Relaxed structures from a DFT study of an As dangling bond (backed by two Ga and one In) near the interface of Al2O3 on In0.5Ga0.5As(110)

They can include metastable forms and reference structures, such as a clean host or a free molecule. Learned potentials proposed many of the starting structures, and made any amorphous part.

A reaction's end (Al60As54Ga30H5In24O90, net moment 1 μB), relaxed in r2SCAN:
263
Lattice="11.849 0 0 0 12.4576 0 0.4713 -0.3127 30.4117" pbc="T T T"
As 1.664 4.135 0.132
As 7.328 8.185 0.13
As 1.626 8.235 0.166
As 1.639 0 0.296
As 7.815 4.152 0.431
Ga 3.101 6.203 0.474
Ga 9.068 1.925 0.644
Ga 8.909 6.435 0.672
Ga 8.849 10.053 0.781
Ga 2.723 10.308 0.787
As 7.7 12.336 0.754
Ga 2.781 2.11 0.856
H 7.494 9.804 1.971
H 8.522 12.318 2.03
In 0.232 4.13 2.345
In 0.283 8.226 2.423
In 6.121 4.173 2.503
In 6.043 8.248 2.501
In 0.174 12.363 2.482
As 10.49 2.035 2.623
As 4.468 2.119 2.622
As 4.435 6.172 2.572
As 10.447 6.204 2.564
As 10.457 10.245 2.619
As 4.376 10.279 2.593
In 5.858 12.392 2.686
Ga 9.011 2.007 4.646
As 1.701 4.12 4.568
As 7.671 4.094 4.619
Ga 9.046 6.166 4.645
As 1.74 8.219 4.613
As 7.647 8.217 4.599
Ga 9.01 10.296 4.638
As 1.729 12.405 4.617
Ga 3.072 2.056 4.689
Ga 3.13 6.158 4.656
Ga 3.062 10.312 4.688
As 7.619 12.385 4.655
In 0.129 -0.057 6.693
As 4.453 2.023 6.748
As 10.373 2.01 6.717
In 0.126 4.087 6.669
In 6.072 4.089 6.715
As 4.464 6.154 6.727
As 10.382 6.162 6.724
In 0.12 8.242 6.674
In 6.063 8.227 6.698
As 4.472 10.314 6.71
As 10.375 10.324 6.7
In 6.058 -0.053 6.764
As 1.722 -0.061 8.777
As 7.657 -0.055 8.832
Ga 3.076 2.025 8.82
Ga 9.024 2.016 8.808
As 1.704 4.09 8.775
As 7.658 4.085 8.808
Ga 3.074 6.165 8.771
Ga 9.023 6.163 8.807
As 1.713 8.245 8.757
As 7.667 8.24 8.776
Ga 3.088 10.316 8.758
Ga 9.021 10.326 8.772
As 4.461 6.155 10.812
In 6.059 8.224 10.85
As 4.484 10.314 10.787
As 10.367 10.324 10.836
In 11.981 -0.057 10.866
In 6.042 -0.042 10.907
As 4.438 2.018 10.901
As 10.371 2.017 10.893
In 6.056 4.081 10.893
In 11.985 4.079 10.888
As 10.386 6.16 10.888
In 11.98 8.249 10.856
Ga 8.919 10.347 12.845
As 1.765 -0.094 12.926
Ga 3.115 6.164 12.869
As 1.762 8.249 12.905
Ga 3.163 10.314 12.854
As 7.593 -0.019 13.012
Ga 3.116 1.998 13.014
Ga 8.987 2.024 12.971
As 1.767 4.084 12.953
As 7.611 4.102 13.013
Ga 9.002 6.163 12.959
As 7.62 8.222 12.952
In 11.858 -0.118 14.866
In 11.948 8.32 14.94
As 10.268 10.286 14.855
As 4.576 10.386 14.868
As 10.457 2.041 14.979
In 12.045 4.095 15.045
As 4.383 6.159 14.98
As 10.434 6.166 14.999
In 6.005 8.212 15.039
In 6.008 4.081 15.129
As 4.455 1.994 15.155
In 6.234 -0.011 15.305
Ga 2.618 6.461 16.689
Ga 3.027 10.321 16.736
As 1.61 -0.085 16.926
Ga 8.919 10.268 16.92
Ga 2.802 2.034 17.019
As 7.922 3.835 16.99
Ga 9.017 6.027 17.012
As 1.387 8.493 17.147
As 7.572 8.065 17.169
Ga 9.593 1.772 17.306
As 1.504 4.265 17.326
As 7.809 -0.019 17.438
H 3.995 10.445 17.982
H 7.163 3.977 18.296
O 3.587 6.637 18.331
O 10.327 9.984 18.284
O 10.815 2.816 18.455
O 3.4 1.444 18.904
O 9.974 5.541 18.86
O 10.464 0.482 19.035
O 4.977 4.059 19.142
Al 11.339 4.432 19.093
Al 10.978 11.34 19.201
Al 2.101 0.138 19.291
Al 3.785 5.278 19.404
Al 3.858 7.841 19.584
Al 7.035 8.435 19.616
O 5.158 9.02 19.579
Al 9.735 9.097 19.721
O 8.043 9.866 19.683
O 0.785 11.177 19.733
O 8.759 7.654 19.88
Al 11.165 1.817 19.965
Al 4.02 2.676 19.998
O 6.261 11.557 20.071
O 2.772 4.076 20.241
O 1.104 1.357 20.277
Al 8.997 6.02 20.257
Al 4.849 10.606 20.331
O 3.193 11.274 20.253
O 5.931 2.29 20.419
Al 6.24 4.007 20.397
O 0.707 5.697 20.419
O 2.292 8.361 20.355
O 7.343 5.38 20.54
O 4.513 6.491 20.531
Al 1.878 10.103 20.54
O 10.94 3.6 20.743
O 11.282 8.537 20.664
Al 6.308 0.666 20.765
O 10.064 10.74 20.761
Al 8.093 11.19 20.765
Al 0.782 7.389 20.902
O 8.04 0.517 21.111
O 6.69 7.939 21.391
Al 1.655 4.607 21.503
Al 5.932 6.313 21.612
O 10.664 1.184 21.692
O 3.544 2.138 21.685
Al 1.853 1.778 21.806
O 5.442 4.49 21.924
O 9.821 5.925 21.879
Al 11.169 9.947 21.973
O 5.236 0.403 22.085
O 4.967 10.175 22.105
Al 9.005 1.398 22.235
Al 10.207 4.192 22.25
O 1.179 9.961 22.157
O 7.752 10.475 22.396
O 1.133 3.193 22.535
Al 6.447 9.246 22.548
O 8.739 3.133 22.61
O 2.616 5.434 22.727
O 0.562 7.076 22.716
O 1.411 0.491 22.971
Al 4.816 1.965 23.006
Al 10.62 7.146 23.009
Al 11.463 0.414 23.066
O 5.191 6.587 23.181
O 10.408 8.874 23.177
Al 4.749 11.594 23.242
Al 4.317 5.021 23.346
O 11.025 11.234 23.301
O 8.929 0.427 23.717
O 11.124 4.382 23.734
Al 1.956 9.658 23.72
O 2.884 8.176 23.83
O 6.443 1.957 23.897
Al 1.955 6.616 23.923
Al 7.947 11.373 23.953
Al 7.587 3.293 24.113
O 4.268 3.411 24.057
O 3.201 10.885 24.142
O 4.084 0.727 24.171
O 6.127 8.734 24.184
O 6.248 11.674 24.196
Al 0.46 2.99 24.316
O 11.174 1.552 24.376
Al 4.52 7.647 24.41
Al 2.339 0.561 24.5
O 10.12 6.715 24.635
Al 10.705 10.027 24.599
O 6.923 4.753 24.652
O 3.59 6.024 24.919
O 0.687 9.671 24.914
O 2.056 2.234 24.973
O 8.848 10.257 24.961
Al 9.495 1.27 25.236
Al 5.991 0.652 25.285
Al 11.227 5.334 25.276
O 8.814 2.913 25.351
O 0.899 6.397 25.4
Al 3.688 2.788 25.593
O 12.084 3.839 25.875
Al 6.548 8.516 25.901
O 7.712 0.46 25.967
Al 3.32 11.024 25.98
O 2.046 -0.206 26.051
O 7.519 7.018 26.074
O 4.814 8.18 26.132
Al 9.27 7.037 26.17
O 5.017 1.808 26.348
Al 6.848 5.316 26.283
O 4.928 11.472 26.315
O 10.763 10.315 26.369
Al 3.775 5.61 26.651
O 2.987 3.988 26.752
O 10.189 5.648 26.773
O 2.514 9.708 26.832
Al 0.644 9.947 26.773
Al 8.978 10.1 26.794
O 10.081 1.416 26.885
O 7.128 9.822 26.934
O 5.37 5.436 27.078
Al 1.175 6.822 27.149
Al 8.982 3.054 27.155
Al 1.317 3.67 27.275
O 9.441 8.372 27.305
O 2.894 6.963 27.441
O 7.732 4.318 27.481
Al 3.731 8.566 27.527
O 12.14 8.279 27.59
Al 7.918 0.344 27.734
Al 5.752 10.74 27.703
Al 1.754 0.314 27.837
O 0.941 1.971 27.826
O 0.735 5.277 27.96
O 0.489 11.453 27.966
O 9.074 11.472 27.98
Al 4.961 1.222 28.095
O 3.394 0.56 28.244
Al 11.083 1.851 28.247
O 6.278 -0.116 28.308
O 8.029 1.999 28.27
O 10.401 3.504 28.321
Al 10.85 5.209 28.361
O 4.732 9.586 28.494
Al 10.662 8.263 28.643
Al 10.716 11.475 28.806
Al 6.946 3.334 28.853
O 5.423 2.586 29.038
O 10.507 6.606 29.365
O 10.701 0.708 29.511
O 10.568 9.815 29.505
H 4.653 5.901 29.746

A reaction's end (Al60As54Ga30H5In24O90, net moment 1 μB), relaxed in r2SCAN:
263
Lattice="11.849 0 0 0 12.4576 0 0.4713 -0.3127 30.4117" pbc="T T T"
As 1.73 4.103 0.148
As 1.728 8.211 0.203
As 7.386 8.294 0.209
As 1.714 12.417 0.307
As 7.837 4.116 0.447
As 7.508 12.283 0.387
Ga 3.172 6.146 0.491
Ga 8.995 1.745 0.701
Ga 8.876 6.449 0.672
Ga 8.857 10.189 0.74
Ga 2.83 10.284 0.815
Ga 2.85 2.071 0.875
In 0.256 4.125 2.323
H 8.84 12.332 2.335
In 0.296 8.203 2.394
In 6.147 4.143 2.484
As 10.461 6.19 2.548
In 6.08 8.221 2.466
In 0.228 12.344 2.481
As 10.529 2.039 2.624
As 4.544 2.059 2.643
As 4.477 6.163 2.604
As 10.487 10.224 2.623
As 4.489 10.311 2.628
In 6.073 12.385 2.568
H 9.303 12.383 2.92
As 1.727 4.104 4.561
As 7.698 4.102 4.621
Ga 9.077 6.169 4.626
As 1.767 8.228 4.598
As 7.674 8.23 4.589
As 1.772 12.401 4.631
Ga 3.123 2.039 4.68
Ga 9.059 2.014 4.663
Ga 3.143 6.144 4.651
Ga 3.117 10.307 4.671
Ga 9.056 10.288 4.663
As 7.65 12.391 4.712
In 0.156 -0.049 6.687
As 10.403 2.029 6.747
In 0.16 4.095 6.663
In 6.101 4.1 6.706
As 4.48 6.167 6.729
As 10.405 6.174 6.72
In 0.157 8.243 6.66
In 6.092 8.232 6.679
As 4.486 10.315 6.727
As 10.409 10.328 6.729
In 6.053 -0.046 6.767
As 4.469 2.046 6.767
As 1.735 -0.05 8.786
As 7.665 -0.045 8.839
Ga 3.091 2.035 8.829
Ga 9.04 2.022 8.819
As 1.716 4.106 8.785
As 7.671 4.098 8.814
Ga 3.096 6.17 8.772
Ga 9.045 6.168 8.801
As 1.726 8.25 8.765
As 7.679 8.248 8.776
Ga 3.097 10.319 8.761
Ga 9.033 10.332 8.778
As 4.471 6.169 10.82
In 6.071 8.235 10.846
As 4.492 10.327 10.792
As 10.371 10.34 10.847
In 6.053 -0.031 10.91
In 11.988 -0.043 10.867
As 4.448 2.033 10.913
As 10.376 2.033 10.911
In 6.07 4.092 10.897
In 11.992 4.093 10.89
As 10.389 6.175 10.893
In 11.984 8.261 10.854
Ga 8.92 10.356 12.85
As 1.767 -0.082 12.929
Ga 3.119 6.172 12.872
As 1.763 8.26 12.905
Ga 3.164 10.323 12.854
As 7.594 -0.008 13.022
Ga 3.121 2.01 13.021
Ga 8.99 2.033 12.986
As 1.766 4.096 12.958
As 7.613 4.114 13.021
Ga 9.005 6.172 12.963
As 7.621 8.234 12.954
In 11.857 -0.111 14.866
In 11.943 8.327 14.936
As 10.264 10.295 14.859
As 4.572 10.394 14.868
As 10.454 2.047 14.996
In 12.041 4.102 15.049
As 4.381 6.17 14.983
As 10.43 6.175 15.003
In 6.006 8.22 15.041
In 6.013 4.095 15.14
As 4.454 2.012 15.159
In 6.222 -0.001 15.307
Ga 2.612 6.468 16.691
Ga 3.019 10.326 16.733
As 1.611 -0.076 16.917
Ga 8.905 10.272 16.92
Ga 2.797 2.047 17.019
As 7.924 3.835 16.996
Ga 9.013 6.029 17.02
As 1.379 8.502 17.142
As 7.562 8.07 17.173
Ga 9.608 1.755 17.334
As 1.499 4.276 17.324
As 7.797 -0.016 17.435
H 3.985 10.444 17.976
H 7.153 3.995 18.292
O 3.58 6.648 18.331
O 10.314 9.994 18.277
O 10.817 2.832 18.46
O 3.391 1.454 18.891
O 9.967 5.551 18.863
O 10.462 0.498 19.01
O 4.968 4.069 19.136
Al 11.338 4.45 19.106
Al 10.964 11.349 19.197
Al 2.093 0.145 19.285
Al 3.779 5.288 19.406
Al 3.849 7.851 19.587
Al 7.021 8.444 19.623
O 5.146 9.034 19.59
Al 9.723 9.102 19.714
O 8.032 9.873 19.68
O 0.774 11.187 19.717
O 8.743 7.661 19.876
Al 11.16 1.828 19.967
Al 4.01 2.684 19.99
O 6.251 11.565 20.07
O 2.763 4.086 20.235
O 3.181 11.279 20.247
O 1.095 1.365 20.267
Al 8.985 6.028 20.259
O 2.279 8.364 20.346
O 5.923 2.296 20.406
Al 6.23 4.013 20.395
O 0.691 5.698 20.41
Al 4.839 10.618 20.352
O 7.333 5.387 20.538
O 4.507 6.501 20.53
Al 1.862 10.108 20.526
O 11.269 8.542 20.647
O 10.936 3.606 20.746
Al 6.303 0.675 20.763
O 10.053 10.75 20.752
Al 8.078 11.195 20.766
Al 0.767 7.393 20.899
O 8.035 0.524 21.104
O 6.678 7.946 21.396
Al 1.644 4.609 21.5
Al 5.923 6.317 21.615
O 10.651 1.181 21.68
O 3.534 2.134 21.667
Al 1.841 1.778 21.802
O 5.429 4.495 21.918
O 9.81 5.928 21.877
Al 11.152 9.946 21.966
O 5.243 0.41 22.089
O 1.158 9.956 22.138
O 4.962 10.192 22.123
Al 8.995 1.403 22.238
Al 10.2 4.197 22.25
O 7.736 10.48 22.395
O 1.126 3.195 22.529
O 8.732 3.142 22.603
Al 6.433 9.249 22.558
O 2.605 5.442 22.717
O 0.549 7.077 22.711
O 1.386 0.486 22.949
Al 4.801 1.968 22.996
Al 10.608 7.141 23.015
Al 11.441 0.411 23.062
O 5.182 6.589 23.182
O 10.389 8.868 23.161
Al 4.303 5.024 23.345
O 11.009 11.228 23.294
Al 4.745 11.615 23.269
O 8.92 0.431 23.716
O 11.118 4.387 23.73
Al 1.936 9.649 23.698
O 2.877 8.175 23.822
O 6.446 1.982 23.886
Al 1.944 6.615 23.925
O 4.247 3.408 24.042
Al 7.947 11.373 23.95
O 4.055 0.734 24.143
Al 7.595 3.316 24.11
O 3.156 10.899 24.113
O 6.111 8.738 24.192
O 6.256 11.714 24.214
Al 0.446 2.98 24.314
O 11.154 1.551 24.367
Al 4.508 7.643 24.415
Al 2.321 0.533 24.474
O 10.108 6.712 24.639
Al 10.696 10.013 24.59
O 6.913 4.764 24.651
O 3.573 6.017 24.912
O 0.674 9.647 24.897
O 2.034 2.21 24.96
O 8.841 10.25 24.951
Al 6.07 0.72 25.269
Al 9.475 1.267 25.258
O 8.81 2.925 25.349
Al 11.217 5.33 25.279
O 0.888 6.395 25.402
Al 3.664 2.766 25.571
O 12.076 3.835 25.868
Al 6.532 8.506 25.911
O 2.006 -0.231 26.023
O 7.749 0.489 25.988
Al 3.262 10.981 25.957
O 7.506 7.009 26.079
O 4.803 8.149 26.139
Al 9.257 7.027 26.178
O 5.013 1.799 26.313
Al 6.838 5.306 26.293
O 4.87 11.347 26.28
O 10.758 10.277 26.358
Al 3.76 5.591 26.644
O 2.971 3.968 26.735
O 10.187 5.643 26.778
O 2.482 9.663 26.822
Al 0.627 9.913 26.771
Al 8.966 10.086 26.781
O 10.102 1.456 26.886
O 7.117 9.813 26.935
O 5.353 5.412 27.072
Al 8.98 3.049 27.163
Al 1.163 6.806 27.159
Al 1.303 3.657 27.267
O 9.425 8.362 27.308
O 2.882 6.938 27.446
O 7.728 4.315 27.491
Al 3.717 8.545 27.531
O 12.124 8.257 27.612
Al 5.708 10.712 27.683
Al 1.725 0.316 27.788
Al 7.889 0.319 27.795
O 0.92 1.972 27.834
O 9.099 11.474 27.919
O 0.729 5.258 27.968
O 0.49 11.435 27.954
Al 4.931 1.231 28.062
O 6.201 -0.108 28.198
O 3.355 0.588 28.198
Al 11.065 1.856 28.281
O 8.021 1.994 28.266
O 10.388 3.508 28.35
Al 10.841 5.205 28.372
O 4.711 9.556 28.512
Al 10.632 8.255 28.654
Al 10.717 11.469 28.78
Al 6.946 3.32 28.869
O 5.411 2.579 29.022
O 10.502 6.599 29.376
O 10.714 0.675 29.514
O 10.569 9.819 29.5
H 4.723 5.854 29.767

A reaction's end (Al60As54Ga30H5In24O90, net moment 1 μB), relaxed in r2SCAN:
263
Lattice="11.849 0 0 0 12.4576 0 0.4713 -0.3127 30.4117" pbc="T T T"
As 1.697 4.122 0.153
As 1.681 8.231 0.215
As 7.324 8.228 0.205
As 1.812 0.022 0.261
As 7.793 4.141 0.422
H 10.699 11.82 0.359
Ga 3.129 6.164 0.501
Ga 9.078 1.926 0.589
Ga 8.871 6.428 0.644
Ga 8.95 9.977 0.714
Ga 2.81 10.301 0.785
As 7.76 12.263 0.826
Ga 2.891 2.135 0.869
H 8.609 12.272 2.079
In 0.061 12.282 2.224
In 0.238 4.084 2.344
In 0.284 8.182 2.435
In 6.148 4.164 2.503
As 10.444 6.163 2.535
In 6.062 8.192 2.482
As 10.48 2.007 2.6
As 4.44 6.152 2.613
As 4.426 10.255 2.633
As 4.511 2.117 2.685
As 10.422 10.161 2.688
In 5.889 12.381 2.671
As 1.662 12.383 4.501
Ga 9.036 1.973 4.633
As 1.694 4.088 4.58
As 7.694 4.079 4.625
Ga 9.062 6.154 4.62
As 1.75 8.204 4.627
As 7.637 8.205 4.607
Ga 3.043 1.995 4.692
Ga 3.12 6.121 4.669
Ga 3.042 10.322 4.674
Ga 9.007 10.263 4.691
As 7.624 12.367 4.681
In 0.156 -0.069 6.636
As 10.374 1.992 6.725
In 0.119 4.07 6.67
In 6.073 4.063 6.697
As 4.46 6.135 6.739
As 10.376 6.157 6.721
In 0.122 8.229 6.672
In 6.048 8.214 6.688
As 4.456 10.31 6.71
As 10.383 10.321 6.737
In 6.053 -0.068 6.768
As 4.439 2.007 6.754
As 1.709 -0.072 8.764
As 7.647 -0.067 8.847
Ga 3.072 2.006 8.823
Ga 9.023 1.997 8.809
As 1.693 4.078 8.783
As 7.648 4.07 8.805
Ga 3.071 6.144 8.778
Ga 9.013 6.147 8.796
As 1.71 8.232 8.765
As 7.652 8.232 8.775
Ga 3.08 10.305 8.756
Ga 9.015 10.312 8.786
As 4.456 6.145 10.821
As 4.473 10.307 10.791
In 6.032 -0.052 10.915
In 11.974 -0.066 10.856
As 4.429 2.012 10.909
As 10.361 2.009 10.903
In 6.054 4.068 10.893
In 11.976 4.07 10.892
As 10.371 6.153 10.884
In 6.053 8.215 10.851
In 11.971 8.237 10.855
As 10.358 10.316 10.851
As 1.756 -0.102 12.922
Ga 3.112 6.15 12.878
As 1.753 8.236 12.905
Ga 3.152 10.301 12.857
Ga 8.91 10.335 12.855
As 7.582 -0.031 13.021
Ga 3.109 1.991 13.021
Ga 8.98 2.01 12.986
As 1.754 4.076 12.959
As 7.602 4.09 13.015
Ga 8.992 6.149 12.957
As 7.609 8.213 12.957
In 11.859 -0.129 14.871
In 11.931 8.3 14.931
As 10.264 10.278 14.859
As 4.554 10.37 14.878
As 10.45 2.025 14.996
As 4.38 6.15 14.986
As 10.419 6.151 14.994
In 6.014 4.073 15.142
In 12.035 4.082 15.055
In 6.003 8.204 15.05
As 4.447 1.994 15.159
In 6.206 -0.024 15.305
Ga 2.614 6.451 16.694
Ga 2.991 10.293 16.739
As 1.608 -0.09 16.932
Ga 8.918 10.252 16.926
Ga 2.799 2.034 17.027
As 7.928 3.818 16.999
Ga 9.015 6.015 17.018
As 1.354 8.467 17.142
As 7.569 8.059 17.177
Ga 9.619 1.743 17.345
As 1.504 4.261 17.326
As 7.804 -0.037 17.418
H 3.951 10.381 17.989
H 7.149 3.979 18.288
O 3.588 6.648 18.331
O 10.329 9.996 18.287
O 10.83 2.827 18.458
O 9.979 5.549 18.85
O 3.4 1.456 18.903
O 10.467 0.499 19.015
O 4.991 4.068 19.149
Al 11.349 4.447 19.105
Al 10.981 11.352 19.205
Al 2.105 0.145 19.299
Al 3.805 5.293 19.41
Al 3.865 7.858 19.581
Al 7.039 8.453 19.626
O 5.166 9.04 19.589
Al 9.741 9.111 19.729
O 8.049 9.883 19.691
O 0.788 11.186 19.74
O 8.763 7.668 19.869
Al 11.169 1.831 19.972
Al 4.023 2.687 20.002
O 6.26 11.571 20.08
O 2.784 4.093 20.238
Al 8.998 6.033 20.244
O 1.105 1.364 20.281
O 2.295 8.375 20.344
O 3.198 11.285 20.254
O 5.927 2.297 20.437
Al 6.247 4.015 20.416
O 0.711 5.699 20.409
Al 4.853 10.618 20.36
O 7.349 5.393 20.53
O 4.529 6.512 20.526
Al 1.883 10.116 20.553
O 10.935 3.608 20.742
O 11.285 8.547 20.666
Al 6.298 0.672 20.794
O 10.072 10.756 20.763
Al 8.094 11.202 20.782
Al 0.788 7.397 20.89
O 8.037 0.532 21.105
O 6.703 7.957 21.398
Al 1.671 4.621 21.507
Al 5.939 6.333 21.617
O 10.656 1.189 21.682
O 3.542 2.145 21.682
Al 1.853 1.783 21.814
O 5.459 4.515 21.935
O 9.828 5.938 21.855
Al 11.178 9.964 21.985
O 5.213 0.396 22.099
O 4.965 10.181 22.126
Al 8.998 1.415 22.232
Al 10.196 4.205 22.243
O 1.189 9.971 22.169
O 7.754 10.49 22.409
O 1.142 3.207 22.53
O 8.719 3.153 22.593
Al 6.454 9.259 22.563
O 2.636 5.449 22.725
O 0.574 7.084 22.698
O 1.402 0.501 22.975
Al 4.798 1.96 23.02
Al 10.63 7.165 22.978
Al 11.452 0.426 23.066
O 5.195 6.619 23.18
O 10.415 8.889 23.176
O 11.029 11.245 23.307
Al 4.738 11.597 23.276
Al 4.341 5.039 23.37
O 8.921 0.437 23.704
O 11.123 4.386 23.715
Al 1.954 9.668 23.746
O 2.895 8.192 23.835
O 6.435 1.955 23.889
Al 1.969 6.632 23.914
Al 7.951 11.379 23.98
Al 7.552 3.313 24.099
O 4.257 3.414 24.053
O 4.061 0.737 24.189
O 6.138 8.757 24.198
O 3.193 10.9 24.173
O 6.247 11.685 24.207
Al 0.457 2.998 24.306
O 11.157 1.575 24.361
Al 4.534 7.672 24.424
Al 2.314 0.554 24.519
O 10.11 6.708 24.582
Al 10.713 10.039 24.615
O 6.855 4.756 24.651
O 3.611 6.039 24.924
O 0.689 9.666 24.935
O 2.045 2.234 24.981
O 8.857 10.27 24.985
Al 9.469 1.284 25.22
Al 11.23 5.352 25.245
Al 6.014 0.654 25.305
O 8.777 2.93 25.325
O 0.905 6.409 25.378
Al 3.691 2.777 25.591
O 12.086 3.859 25.855
Al 6.565 8.553 25.92
O 7.737 0.441 25.975
O 7.504 7.027 26.045
Al 3.306 11.052 26.026
O 1.988 -0.218 26.068
Al 9.255 7.05 26.104
O 4.823 8.215 26.144
O 5.048 1.826 26.347
Al 6.823 5.338 26.283
O 4.929 11.478 26.329
O 10.781 10.367 26.366
O 2.998 3.994 26.74
Al 3.776 5.622 26.657
O 10.199 5.688 26.73
Al 0.625 9.995 26.828
Al 9.029 10.155 26.85
O 10.051 1.45 26.852
O 2.505 9.734 26.877
O 7.15 9.851 26.962
Al 8.943 3.066 27.131
O 5.365 5.471 27.112
Al 1.178 6.836 27.128
Al 1.326 3.681 27.245
O 9.446 8.376 27.226
O 2.894 6.98 27.435
O 7.709 4.338 27.47
Al 3.734 8.586 27.538
O 12.137 8.276 27.588
Al 5.765 10.754 27.721
Al 7.965 0.339 27.763
O 0.936 1.998 27.814
Al 1.726 0.32 27.876
O 0.741 5.283 27.941
Al 4.972 1.227 28.091
O 0.461 11.475 28.079
O 9.127 11.493 28.086
O 3.391 0.583 28.174
Al 11.065 1.91 28.179
O 7.988 2.018 28.242
O 6.293 -0.1 28.314
O 10.364 3.544 28.258
Al 10.845 5.216 28.309
O 4.735 9.603 28.514
Al 10.623 8.191 28.574
Al 6.919 3.347 28.843
O 5.397 2.591 29.056
Al 10.774 11.503 29.17
O 10.472 6.568 29.342
O 10.6 0.938 29.503
O 10.476 9.658 29.479
H 4.682 5.884 29.779
